Relaxed point defects in SrZnAs2 (P21/m)

Each is one defect in a periodic cell, named by the atoms that it adds and removes. Nearby atoms may have rearranged, and its site needn't be the most stable one. Unless it was free, the lattice is the bulk crystal's, which may come from another functional.

Zn in place of one As atom (As31Sr16Zn17, charge -1), relaxed in r2SCAN+rVV10:
64
Lattice="-11.6216 0 0.0077 -5.5179 0 10.9164 -5.8108 11.5868 0.0038" pbc="T T T"
As -10.129 0.265 0.024
As -6.942 3.065 0.006
As -7.027 5.587 0.041
As -7.72 11.36 0.01
As -12.867 3.108 0.109
As -12.789 5.585 0.068
As -12.848 8.919 0.06
Sr -8.449 1.41 2.241
Sr -8.578 7.216 2.341
Sr -14.43 7.275 2.266
Sr -17.34 10.276 2.354
Sr -2.691 1.573 2.481
Sr -11.415 4.34 2.533
Sr -5.62 4.34 2.496
Sr -11.449 10.071 2.598
As -5.624 1.434 3.936
As -11.451 1.463 3.948
As -8.526 4.324 3.914
As -14.37 4.379 3.929
As -11.455 7.229 3.945
As -5.673 7.249 3.893
As -14.39 10.139 3.887
As -8.557 10.142 3.922
Zn -15.85 8.679 5.417
Zn -12.964 8.674 5.439
Zn -7.132 8.679 5.443
Zn -15.833 11.566 5.447
Zn -12.931 0 5.478
Zn -15.815 2.895 5.501
Zn -12.94 2.898 5.476
Zn -9.973 2.893 5.464
Zn -7.106 2.868 5.472
Zn -15.867 5.774 5.456
Zn -12.931 5.791 5.462
Zn -9.978 5.778 5.466
Zn -7.109 5.785 5.466
Zn -9.991 8.685 5.491
Zn -12.934 11.58 5.462
Zn -10.009 11.571 5.49
As -14.392 1.437 7.033
As -8.578 1.414 7.016
As -17.294 4.307 7.024
As -11.468 4.344 6.986
As -14.413 7.201 6.983
As -8.567 7.233 7.024
As -17.3 10.114 6.99
As -11.495 10.116 6.993
Sr -11.478 1.503 8.354
Sr -17.307 7.21 8.412
Sr -11.519 7.22 8.369
Sr -14.424 10 8.418
Sr -5.734 1.32 8.588
Sr -14.377 4.295 8.644
Sr -8.533 4.354 8.638
Sr -20.161 10.193 8.706
As -10.291 8.567 10.821
Zn -9.776 0.258 10.915
As -15.865 2.649 10.918
As -9.974 2.729 10.901
As -15.862 5.968 10.892
As -10.13 6.039 10.864
As -15.947 8.474 10.887
As -12.787 8.864 10.907
As -17.932 11.35 10.895

Zn in place of one As atom (As31Sr16Zn17, charge -3), loosely relaxed in r2SCAN+rVV10:
64
Lattice="-11.6216 0 0.0077 -5.5179 0 10.9164 -5.8108 11.5868 0.0038" pbc="T T T"
As -6.998 3.115 0.049
As -6.99 5.593 0.048
As -12.859 8.925 0.057
As -7.039 8.889 0.062
As -12.836 11.417 0.058
As -7.037 11.38 0.053
Sr -8.591 1.525 2.364
Sr -2.77 1.45 2.372
Sr -8.592 7.178 2.363
Sr -14.396 7.255 2.376
Sr -11.46 4.356 2.54
Sr -5.678 4.352 2.556
Sr -17.279 10.144 2.575
Sr -11.466 10.149 2.57
Zn -8.58 4.347 3.701
As -14.377 4.354 3.947
As -8.571 10.076 3.904
As -14.377 10.224 3.912
As -11.523 1.434 3.958
As -5.599 1.426 3.952
As -17.229 7.276 3.962
As -11.541 7.277 3.958
Zn -9.889 3.022 5.324
Zn -7.249 3.025 5.29
Zn -9.899 5.675 5.301
Zn -7.242 5.66 5.288
Zn -12.975 8.73 5.446
Zn -9.989 11.549 5.449
Zn -10.019 0.063 5.487
Zn -7.123 0.076 5.483
Zn -15.842 2.899 5.507
Zn -12.918 2.904 5.499
Zn -15.862 5.784 5.506
Zn -12.908 5.789 5.506
Zn -10.017 8.631 5.485
Zn -7.139 8.629 5.476
Zn -15.795 8.73 5.457
Zn -18.765 11.555 5.453
As -14.376 1.41 7.021
As -14.386 7.261 7.023
As -17.293 10.127 6.991
As -11.48 10.134 6.989
As -8.571 1.378 7.077
As -17.217 4.328 7.068
As -11.548 4.335 7.068
As -8.585 7.285 7.057
Sr -5.686 1.451 8.341
Sr -17.313 7.222 8.346
Sr -11.455 1.454 8.353
Sr -8.549 4.338 8.389
Sr -11.459 7.218 8.352
Sr -14.362 4.341 8.609
Sr -20.175 10.139 8.579
Sr -14.365 10.125 8.577
As -10.05 2.688 10.846
As -15.929 0.19 10.879
As -10.091 0.195 10.885
As -15.938 2.676 10.873
As -18.405 3.105 10.923
As -18.404 5.599 10.916
As -15.953 5.988 10.871
As -10.058 5.98 10.852
As -15.931 8.468 10.872
As -10.093 8.476 10.878

As in place of one Sr atom (As33Sr15Zn16, charge +1), relaxed in r2SCAN+rVV10:
64
Lattice="-11.6216 0 0.0077 -5.5179 0 10.9164 -5.8108 11.5868 0.0038" pbc="T T T"
As -4.699 0.237 0.035
As -7.042 5.623 0.025
As -12.721 3.063 0.087
As -6.981 3.134 0.052
As -7.066 8.901 0.063
As -12.901 8.958 0.088
As -7.092 11.382 0.098
As -12.823 5.534 0.159
As -9.016 1.1 1.568
Sr -2.773 1.476 2.41
Sr -14.418 7.231 2.382
Sr -8.571 7.247 2.394
Sr -11.397 4.315 2.643
Sr -5.703 4.311 2.569
Sr -17.233 10.163 2.592
Sr -11.511 10.182 2.634
As -11.478 1.447 3.94
As -14.379 4.353 3.931
As -8.551 4.364 3.93
As -11.466 7.247 3.943
As -5.661 7.247 3.941
As -14.374 10.124 3.932
As -8.562 10.149 3.941
As -5.641 1.459 3.969
Zn -10.002 0.009 5.421
Zn -7.159 0.024 5.418
Zn -9.984 2.883 5.415
Zn -7.153 2.892 5.422
Zn -12.947 0.033 5.482
Zn -4.19 0.031 5.478
Zn -15.805 2.892 5.492
Zn -12.957 2.878 5.472
Zn -15.831 5.793 5.475
Zn -12.932 5.796 5.47
Zn -9.976 5.796 5.469
Zn -7.147 5.804 5.47
Zn -18.739 8.689 5.479
Zn -15.81 8.685 5.481
Zn -12.967 8.67 5.467
Zn -10.017 8.689 5.474
As -8.594 1.445 7.009
As -11.461 4.345 6.973
As -17.293 4.358 7.012
As -14.389 7.227 7.037
As -8.572 7.254 7.043
As -17.283 10.149 7.004
As -11.503 10.141 6.99
As -14.379 1.462 7.086
Sr -5.738 1.455 8.242
Sr -11.471 1.492 8.33
Sr -17.303 7.232 8.382
Sr -11.491 7.236 8.367
Sr -20.2 10.083 8.443
Sr -14.324 4.393 8.534
Sr -8.559 4.355 8.569
Sr -14.405 10.119 8.568
As -16.005 0.094 10.719
As -15.773 2.57 10.772
As -18.475 11.447 10.818
As -10.044 2.698 10.9
As -15.939 5.988 10.903
As -10.128 6.002 10.897
As -15.968 8.492 10.914
As -10.121 8.504 10.865

As in place of one Sr atom (As33Sr15Zn16, charge -1), loosely relaxed in r2SCAN+rVV10:
64
Lattice="-11.6216 0 0.0077 -5.5179 0 10.9164 -5.8108 11.5868 0.0038" pbc="T T T"
As -4.483 0.229 0.022
As -4.434 2.739 0.014
As -4.431 5.95 0.017
As -10.296 0.286 0.071
As -10.322 8.382 0.056
As -12.784 8.851 0.114
As -6.975 8.909 0.108
As -12.76 11.401 0.103
As -6.959 11.453 0.104
As -11.388 4.361 1.281
Sr -5.709 4.35 2.434
Sr -8.592 1.487 2.476
Sr -2.717 1.496 2.453
Sr -14.342 7.207 2.453
Sr -8.595 7.213 2.456
Sr -17.241 10.148 2.596
Sr -11.429 10.145 2.596
As -14.407 4.349 3.932
As -8.55 4.352 3.937
As -11.465 7.262 3.945
As -11.46 1.435 3.951
As -5.653 1.451 3.963
As -5.66 7.247 3.953
As -14.352 10.14 3.967
As -8.547 10.147 3.959
Zn -12.919 2.906 5.392
Zn -10.035 2.911 5.404
Zn -12.913 5.782 5.391
Zn -10.046 5.782 5.395
Zn -15.835 2.921 5.479
Zn -7.118 2.918 5.476
Zn -15.849 5.767 5.469
Zn -7.113 5.777 5.48
Zn -18.744 8.687 5.506
Zn -15.808 8.689 5.513
Zn -12.891 8.694 5.507
Zn -10.035 8.702 5.506
Zn -18.7 11.578 5.515
Zn -15.846 11.568 5.505
Zn -12.918 11.585 5.521
Zn -10.004 11.58 5.514
As -14.371 1.432 7.023
As -8.583 1.431 7.015
As -11.486 4.339 6.963
As -14.376 7.24 7.016
As -8.588 7.248 7.014
As -17.29 4.338 7.062
As -17.277 10.102 7.074
As -11.463 10.157 7.085
Sr -14.321 4.326 8.309
Sr -11.468 1.465 8.445
Sr -8.662 4.342 8.364
Sr -5.691 1.503 8.461
Sr -17.327 7.185 8.46
Sr -11.481 7.203 8.458
Sr -20.149 10.141 8.649
Sr -14.342 10.114 8.645
As -15.527 2.77 10.781
As -15.55 5.877 10.752
As -12.892 3.085 10.896
As -7.326 3.119 10.878
As -18.952 5.576 10.867
As -12.897 5.589 10.892
As -10.027 8.468 10.917

As in place of one Sr atom (As33Sr15Zn16, charge -3), loosely relaxed in r2SCAN+rVV10:
64
Lattice="-11.6216 0 0.0077 -5.5179 0 10.9164 -5.8108 11.5868 0.0038" pbc="T T T"
As -4.529 0.155 0.042
As -10.316 0.276 0.036
As -10.045 2.796 0.03
As -4.326 5.876 0.01
As -4.55 8.445 0.037
As -1.188 0.005 0.074
As -12.85 8.537 0.082
As -6.978 8.87 0.109
As -12.749 11.575 0.112
As -12.063 4.457 1.163
Sr -2.736 1.48 2.446
Sr -5.71 4.328 2.37
Sr -8.609 7.209 2.407
Sr -8.605 1.487 2.452
Sr -14.371 7.172 2.482
Sr -11.481 10.115 2.494
Sr -17.26 10.158 2.531
As -11.461 1.438 3.948
As -14.42 4.334 3.944
As -11.46 7.258 3.941
As -8.557 10.144 3.944
As -5.655 1.447 3.973
As -8.542 4.351 3.953
As -5.663 7.241 3.958
As -14.361 10.135 3.953
Zn -12.914 2.9 5.41
Zn -10.024 2.903 5.42
Zn -12.901 5.768 5.394
Zn -10.033 5.792 5.411
Zn -15.834 2.918 5.502
Zn -7.108 2.919 5.487
Zn -15.85 5.752 5.478
Zn -7.109 5.778 5.491
Zn -18.744 8.703 5.498
Zn -15.797 8.69 5.501
Zn -12.871 8.699 5.492
Zn -10.029 8.7 5.506
Zn -18.69 11.573 5.503
Zn -15.838 11.578 5.498
Zn -12.912 11.568 5.521
Zn -9.99 11.57 5.512
As -14.341 1.426 7.025
As -8.559 1.424 7.024
As -11.475 4.338 6.977
As -14.341 7.235 6.996
As -8.569 7.265 7.024
As -17.278 4.34 7.088
As -17.256 10.114 7.065
As -11.444 10.147 7.088
Sr -5.593 1.482 8.43
Sr -14.347 4.331 8.426
Sr -8.602 4.363 8.394
Sr -17.197 7.214 8.395
Sr -11.426 1.495 8.519
Sr -11.467 7.185 8.513
Sr -14.312 10.139 8.7
Sr -20.078 10.129 8.785
As -7.273 2.796 10.737
As -18.867 6.028 10.699
As -9.773 2.819 10.918
As -12.947 3.026 10.904
As -12.886 5.589 10.896
As -15.537 5.871 10.92
As -15.862 8.443 10.921

As in place of one Sr atom (As33Sr15Zn16, charge -5), loosely relaxed in r2SCAN+rVV10:
64
Lattice="-11.6216 0 0.0077 -5.5179 0 10.9164 -5.8108 11.5868 0.0038" pbc="T T T"
As -4.539 0.169 0.015
As -1.276 0.151 0.001
As -7.27 6.072 0.004
As -10.262 8.534 0.046
As -7.18 8.508 0.04
As -4.443 8.467 0.006
As -12.903 5.708 0.055
As -10.183 5.986 0.052
As -12.856 8.825 0.068
As -12.92 11.559 0.065
As -11.909 3.771 1.243
Sr -5.779 4.429 2.265
Sr -14.32 7.212 2.348
Sr -8.634 1.513 2.395
Sr -2.826 1.534 2.423
Sr -17.352 10.117 2.356
Sr -8.705 7.204 2.453
Sr -11.501 10.156 2.475
As -11.49 1.426 3.936
As -14.444 4.375 3.925
As -5.67 7.262 3.937
As -14.397 10.149 3.927
As -8.575 10.156 3.927
As -5.681 1.488 3.966
As -8.55 4.358 3.954
As -11.495 7.271 3.967
Zn -12.93 2.932 5.379
Zn -10.028 2.9 5.419
Zn -12.93 5.78 5.424
Zn -10.035 5.789 5.425
Zn -4.189 0.019 5.468
Zn -15.831 2.96 5.498
Zn -7.114 2.952 5.507
Zn -15.855 5.787 5.484
Zn -7.085 5.774 5.495
Zn -18.738 8.703 5.482
Zn -15.813 8.681 5.488
Zn -12.922 8.711 5.49
Zn -10.029 8.702 5.495
Zn -18.695 11.559 5.491
Zn -15.862 11.568 5.481
Zn -12.94 11.585 5.483
As -8.568 1.433 7.01
As -14.339 1.453 6.996
As -11.464 4.339 6.982
As -14.365 7.244 7.021
As -8.544 7.248 7.01
As -11.454 10.159 7.044
As -17.26 4.361 7.107
As -17.26 10.093 7.06
Sr -11.472 1.435 8.427
Sr -5.564 1.471 8.375
Sr -11.41 7.234 8.457
Sr -14.253 4.424 8.647
Sr -8.573 4.367 8.61
Sr -17.225 7.224 8.551
Sr -20.129 10.124 8.714
Sr -14.289 10.125 8.749
As -7.291 2.498 10.703
As -15.858 0.264 10.913
As -15.566 2.75 10.855
As -10.166 2.691 10.869
As -12.718 2.824 10.913
As -9.844 6.04 10.901

As in place of one Sr atom (As33Sr15Zn16, charge -2, atomic moments summing to 0.5 μB), loosely relaxed in r2SCAN+rVV10:
64
Lattice="-11.6216 0 0.0077 -5.5179 0 10.9164 -5.8108 11.5868 0.0038" pbc="T T T"
As -4.493 0.211 0.033
As -10.278 0.256 0.047
As -10.057 2.777 0.007
As -4.305 2.791 0.016
As -4.383 5.905 0.017
As -10.363 8.392 0.012
As -4.529 8.45 0.02
As -12.847 8.639 0.079
As -6.974 8.914 0.113
As -12.741 11.457 0.112
As -6.952 11.517 0.086
As -11.864 4.518 1.256
Sr -2.7 1.487 2.437
Sr -5.711 4.327 2.399
Sr -8.601 7.201 2.417
Sr -8.59 1.473 2.464
Sr -14.355 7.181 2.475
Sr -11.446 10.115 2.53
Sr -17.234 10.153 2.571
As -14.416 4.336 3.938
As -8.549 4.345 3.944
As -11.459 7.258 3.944
As -8.55 10.143 3.949
As -11.453 1.434 3.954
As -5.649 1.44 3.964
As -5.66 7.241 3.953
As -14.347 10.132 3.963
Zn -12.918 2.9 5.404
Zn -10.028 2.905 5.419
Zn -12.908 5.771 5.392
Zn -10.041 5.783 5.401
Zn -15.839 2.915 5.489
Zn -7.112 2.91 5.478
Zn -15.851 5.754 5.473
Zn -7.113 5.774 5.477
Zn -18.742 8.695 5.496
Zn -15.797 8.688 5.505
Zn -12.872 8.697 5.502
Zn -10.033 8.703 5.507
Zn -18.693 11.576 5.507
Zn -15.831 11.572 5.508
Zn -12.907 11.575 5.525
Zn -9.994 11.572 5.512
As -14.357 1.431 7.023
As -8.564 1.428 7.029
As -11.489 4.336 6.972
As -14.354 7.234 7.002
As -8.578 7.258 7.016
As -17.287 4.338 7.071
As -17.263 10.111 7.065
As -11.451 10.153 7.094
Sr -14.354 4.33 8.398
Sr -8.647 4.364 8.355
Sr -17.24 7.204 8.398
Sr -11.453 1.48 8.498
Sr -5.627 1.497 8.464
Sr -11.481 7.189 8.49
Sr -20.109 10.127 8.701
Sr -14.331 10.132 8.679
As -18.888 5.879 10.729
As -7.285 3.018 10.77
As -12.955 3.062 10.902
As -12.868 5.569 10.905
As -15.567 5.863 10.872

As in place of one Zn atom (As33Sr16Zn15, charge -1), loosely relaxed in r2SCAN+rVV10:
64
Lattice="-11.6216 0 0.0077 -5.5179 0 10.9164 -5.8108 11.5868 0.0038" pbc="T T T"
As -10.391 0.212 0.015
As -12.846 3.119 0.043
As -7.057 3.091 0.032
As -7.046 5.588 0.034
As -12.85 8.901 0.049
As -12.84 11.394 0.039
As -12.825 5.601 0.051
As -7.028 8.92 0.101
As -7.015 11.402 0.08
Sr -2.77 1.495 2.343
Sr -14.384 7.212 2.341
Sr -8.591 7.235 2.348
Sr -8.607 1.432 2.419
Sr -5.676 4.354 2.532
Sr -11.426 10.127 2.522
Sr -11.485 4.321 2.566
Sr -17.261 10.202 2.64
As -14.276 10.049 3.799
As -5.639 1.455 3.921
As -8.556 4.343 3.894
As -14.433 4.401 3.9
As -11.43 7.185 3.917
As -5.687 7.26 3.918
As -8.588 10.149 3.88
As -11.575 1.53 3.981
Zn -12.998 2.939 5.437
Zn -7.092 2.945 5.416
Zn -12.903 8.655 5.408
Zn -10.005 8.665 5.44
Zn -7.213 8.66 5.408
Zn -12.921 0.019 5.473
Zn -4.153 0 5.457
Zn -10.023 2.842 5.474
Zn -15.825 2.917 5.476
Zn -10.02 5.726 5.47
Zn -15.837 5.807 5.457
Zn -12.939 5.782 5.466
Zn -7.138 5.797 5.452
Zn -15.803 8.598 5.491
Zn -12.824 11.576 5.481
As -15.38 11.14 5.922
As -14.417 1.473 7.025
As -11.511 4.348 7.002
As -17.277 4.378 6.991
As -14.355 7.236 7.007
As -8.608 7.207 6.997
As -17.504 10.034 7.032
As -11.449 10.113 6.976
As -8.462 1.64 7.07
Sr -11.471 1.431 8.311
Sr -5.64 1.469 8.4
Sr -17.304 7.231 8.379
Sr -11.485 7.24 8.385
Sr -14.363 4.342 8.563
Sr -8.558 4.396 8.592
Sr -20.223 10.137 8.611
Sr -14.313 10.12 8.602
As -10.111 0.209 10.849
As -15.9 2.701 10.912
As -10.115 2.69 10.851
As -15.91 5.992 10.88
As -10.127 6.003 10.888
As -15.91 8.481 10.861
As -10.105 8.488 10.911

One Zn vacancy (As64Sr32Zn31, charge -2), relaxed in r2SCAN+rVV10:
127
Lattice="-11.3287 0 10.9203 0.2929 11.5868 10.9126 -0.2929 11.5868 -10.9126" pbc="T T T"
As -0.196 13.072 -7.031
Zn -1.417 11.594 -5.464
Zn -1.602 14.469 -5.507
Zn -1.598 8.713 -5.384
Zn -4.435 11.585 -5.441
As -0.141 4.353 -3.934
As -3.073 7.219 -3.901
As -5.947 10.138 -3.927
As -0.17 10.122 -3.894
As -3.035 13.041 -3.92
As -0.15 15.908 -3.941
Sr -0.122 13.005 -2.577
Sr -0.16 7.268 -2.545
Sr -5.95 13.034 -2.53
Sr -0.154 18.812 -2.527
Sr -2.998 10.128 -2.366
Sr -3.022 15.917 -2.351
As -1.23 3.1 0.023
As -1.251 5.593 0.018
As -4.56 6.003 -0.028
As -4.571 8.497 -0.049
As -7.036 8.885 0.026
As -7.066 11.381 0.033
As -1.251 11.384 0.029
As -10.365 11.797 -0.017
As -4.559 11.792 -0.029
As -4.587 14.287 -0.035
As -1.233 14.676 0.038
As -1.253 17.171 0.029
As -4.558 17.583 -0.019
As -1.228 8.891 0.057
As -7.055 14.668 0.054
As -1.225 20.479 0.054
Sr -2.776 7.244 2.342
Sr -2.75 1.464 2.361
Sr -8.578 7.276 2.364
Sr -8.619 13.002 2.417
Sr -2.793 13.038 2.35
Sr -2.765 18.842 2.363
Sr -5.657 4.35 2.529
Sr -5.681 10.132 2.54
Sr -5.675 15.92 2.548
Sr -11.442 10.173 2.588
As -2.781 4.374 3.901
As -5.644 7.226 3.921
As -8.541 10.1 3.872
As -2.765 10.137 3.915
As -8.576 15.908 3.934
As -2.763 15.93 3.905
As -5.673 18.829 3.927
As -2.743 21.729 3.927
As -5.689 13.027 3.953
Zn -7.146 8.703 5.41
Zn -10.015 14.265 5.446
Zn -4.216 14.474 5.443
Zn -7.128 17.356 5.448
Zn -1.322 17.404 5.433
Zn -4.184 20.273 5.438
Zn -7.121 2.91 5.465
Zn -4.181 2.901 5.456
Zn -7.131 5.816 5.455
Zn -4.201 5.801 5.456
Zn -1.316 5.774 5.463
Zn -10.011 5.853 5.472
Zn -4.218 8.686 5.464
Zn -1.327 8.684 5.469
Zn -10.011 8.9 5.464
Zn -7.342 11.58 5.454
Zn -4.255 11.58 5.473
Zn -1.333 11.589 5.451
Zn -7.146 14.462 5.529
Zn -1.324 14.495 5.471
Zn -10.013 17.314 5.476
Zn -4.203 17.378 5.474
Zn -7.126 20.271 5.476
As -8.565 1.451 7.008
As -5.661 4.35 6.991
As -2.759 7.24 7.017
As -8.566 7.261 6.996
As -5.68 10.13 6.976
As 0.151 10.137 6.985
As -2.762 13.031 7.007
As -8.551 13.054 7.044
As -5.639 15.945 6.994
As -8.572 18.819 7.008
Sr -5.684 7.248 8.385
Sr -5.697 13.036 8.373
Sr 0.141 13.035 8.386
Sr -5.669 18.822 8.379
Sr -8.58 10.167 8.511
Sr -8.541 15.895 8.548
Sr -8.551 4.361 8.571
Sr -2.75 10.136 8.576
Sr -2.743 15.935 8.561
Sr -8.549 21.723 8.577
As -10.092 2.703 10.88
As -6.77 5.578 10.946
As -10.077 6.008 10.888
As -10.092 8.503 10.875
As -4.293 8.49 10.881
As -6.777 11.378 10.936
As -0.953 11.382 10.946
As -10.076 11.795 10.893
As -4.269 11.796 10.891
As -10.101 14.288 10.876
As -4.284 14.287 10.875
As -6.773 17.176 10.942
As -10.073 17.587 10.89
As -10.094 20.083 10.885
As -6.76 8.887 10.954
As -6.748 14.683 10.959
Sr -8.296 7.226 13.267
Sr -8.294 13.04 13.256
Sr -5.354 10.143 13.445
Sr -11.186 4.332 13.456
Sr -11.177 10.143 13.451
Sr -11.18 15.952 13.452
As -8.277 10.139 14.827
As -11.187 13.041 14.849
As -5.369 13.039 14.847
As -8.277 15.942 14.824
As -11.188 7.237 14.854
As -11.183 18.854 14.869
Zn -9.72 8.671 16.367
Zn -9.718 11.592 16.382
Zn -6.818 11.584 16.363
Zn -9.714 14.502 16.365
